Relaxed crystal structures

AgNO3 (R-3c), relaxed in r2SCAN:
{"group": "R-3c", "cell": {"a": 5.156, "c": 17.051}, "sites": [["Ag", "6b", 0, 0, 0], ["N", "6a", 0, 0, 0.25], ["O", "18e", 0.2437, 0, 0.25]]}

LaRhO3 (R-3c), relaxed in r2SCAN:
{"group": "R-3c", "cell": {"a": 5.747, "c": 12.996}, "sites": [["Rh", "6b", 0, 0, 0], ["La", "6a", 0, 0, 0.25], ["O", "18e", 0.4094, 0, 0.25]]}

RuCO3 (R-3c), relaxed in r2SCAN:
{"group": "R-3c", "cell": {"a": 4.721, "c": 14.478}, "sites": [["Ru", "6b", 0, 0, 0], ["C", "6a", 0, 0, 0.25], ["O", "18e", 0.2729, 0, 0.25]]}

SnCO3 (R-3c), relaxed in r2SCAN:
{"group": "R-3c", "cell": {"a": 5.163, "c": 18.365}, "sites": [["Sn", "6b", 0, 0, 0], ["C", "6a", 0, 0, 0.25], ["O", "18e", 0.2497, 0, 0.25]]}

YRhO3 (R-3c), relaxed in r2SCAN:
{"group": "R-3c", "cell": {"a": 5.659, "c": 12.335}, "sites": [["Rh", "6b", 0, 0, 0], ["Y", "6a", 0, 0, 0.25], ["O", "18e", 0.3878, 0, 0.25]]}
